Relaxed crystal structures

KSmGeSe4 (P21), relaxed in r2SCAN:
{"group": "P2_1", "cell": {"a": 6.84, "b": 7.062, "c": 8.977, "beta": 107.62}, "sites": [["K", "2a", 0.2469, 0, 0.4387], ["Sm", "2a", 0.2701, 0.0056, 0.9477], ["Ge", "2a", 0.2777, 0.4715, 0.1766], ["Se", "2a", 0.0687, 0.4059, 0.921], ["Se", "2a", 0.0761, 0.4673, 0.3435], ["Se", "2a", 0.4691, 0.7325, 0.7734], ["Se", "2a", 0.4851, 0.7447, 0.2095]]}

AlGeSe (R-3m), relaxed in r2SCAN:
{"group": "R-3m", "cell": {"a": 3.872, "c": 34.633}, "sites": [["Al", "6c", 0, 0, 0.2503], ["Ge", "6c", 0, 0, 0.1796], ["Se", "6c", 0, 0, 0.3855]]}
